Relaxed structures from a DFT study of the aqueous cleavage of the Sn-O bond of Sn(OH)3-OSi(OH)3 (a cluster model of a silicate of Sn) by F⁻; 3 further explicit waters

They can include metastable forms and fragments. Learned potentials proposed many of the starting structures.

The reactants' complex (1 F, 12 H, 10 O, 1 Si and 1 Sn atoms, charge -1, singlet), relaxed in B3LYP-D4 in a continuum of water:
25
pbc="F F F"
O -1.251 0.285 -2.733
Si -0.123 0.987 -1.784
O 1.285 0.128 -1.781
O 0.163 2.436 -2.494
O -0.661 1.174 -0.263
Sn -0.536 0.258 1.497
O 1.052 1.325 2.204
O -1.889 0.822 2.848
O -2.186 -0.978 0.755
F -1.899 -1.9 -1.491
O 0.688 -2.377 -0.982
O 0.47 -1.473 1.627
O 3.045 1.046 0.279
H -1.593 -0.575 -2.357
H 1.179 -0.833 -1.53
H 0.784 3.044 -2.066
H 0.832 2.265 2.302
H -1.473 1.393 3.514
H -2.455 -1.692 1.356
H -0.268 -2.343 -1.23
H 0.678 -2.168 -0.018
H -2.077 -1.399 -0.198
H 1.346 -1.325 2.021
H 2.51 0.719 -0.473
H 2.381 1.179 0.995

The products' complex (1 F, 12 H, 10 O, 1 Si and 1 Sn atoms, charge -1, singlet), relaxed in B3LYP-D4 in a continuum of water:
25
pbc="F F F"
O 3.537 1.168 2.075
Si 2.104 0.777 1.374
O 1.877 1.856 0.171
O 2.215 -0.744 0.779
O 0.962 0.901 2.537
Sn -0.785 -0.17 -1.833
O -1.232 -0.491 -3.754
O 0.27 -1.571 -0.839
O -1.621 1.352 -0.818
F -2.484 -1.221 -1.369
O -2.556 -1.948 1.242
O -1.595 0.607 1.839
O 0.915 0.945 -2.133
H 3.723 0.812 2.956
H 1.554 1.52 -0.715
H 1.481 -1.076 0.191
H -0.59 -0.033 -4.322
H -0.307 -2.242 -0.438
H -1.069 2.147 -0.893
H -1.901 -2.654 1.35
H -2.57 -1.763 0.276
H -1.634 0.947 0.912
H -1.893 -0.327 1.75
H 1.592 0.45 -2.622
H 0.005 0.757 2.284

An intermediate (1 F, 12 H, 10 O, 1 Si and 1 Sn atoms, charge -1, singlet), relaxed in B3LYP-D4 in a continuum of water:
25
pbc="F F F"
O 1.804 -1.118 3.067
Si 1.558 -0.353 1.624
O 1.69 1.256 1.942
O 2.777 -0.876 0.655
O 0.129 -0.687 0.957
Sn -0.489 -1.316 -0.888
O -1.179 -1.628 -2.785
O 1.414 -1.992 -1.347
O -2.286 -0.447 -0.422
F -1.04 -3.139 -0.189
O -2.391 1.916 0.781
O 0.102 2.579 0.14
O 0.333 0.645 -1.639
H 1.305 -0.796 3.831
H 1.181 1.84 1.331
H 2.422 -1.348 -0.152
H -0.504 -2.089 -3.308
H 1.44 -2.96 -1.299
H -2.912 -0.532 -1.157
H -2.381 1.013 0.346
H -2.505 1.741 1.728
H 0.182 3.507 -0.128
H 0.24 1.436 -1.026
H -0.046 0.905 -2.494
H -0.845 2.442 0.433

An intermediate (1 F, 12 H, 10 O, 1 Si and 1 Sn atoms, charge -1, singlet), relaxed in B3LYP-D4 in a continuum of water:
25
pbc="F F F"
O 2.999 1.764 0.071
Si 2.085 0.414 0.229
O 2.266 0.018 1.793
O 2.527 -0.74 -0.823
O 0.484 0.721 -0.107
Sn -1.122 -0.594 -1.154
O -1.346 0.971 -2.432
O -0.697 -2.028 0.249
O 0.45 -1.309 -2.281
F -2.503 -1.755 -2.079
O 0.215 -1.434 2.668
O -1.1 2.22 1.3
O -2.465 0.249 0.158
H 3.183 2.085 -0.825
H 1.534 -0.534 2.194
H 1.802 -1.028 -1.466
H -2.165 1.45 -2.233
H -0.151 -2.734 -0.129
H 0.488 -0.865 -3.142
H -0.442 -0.869 3.102
H -0.181 -1.662 1.777
H -1.323 3.075 0.902
H -0.003 1.409 0.454
H -2.751 -0.401 0.818
H -1.783 1.576 0.957
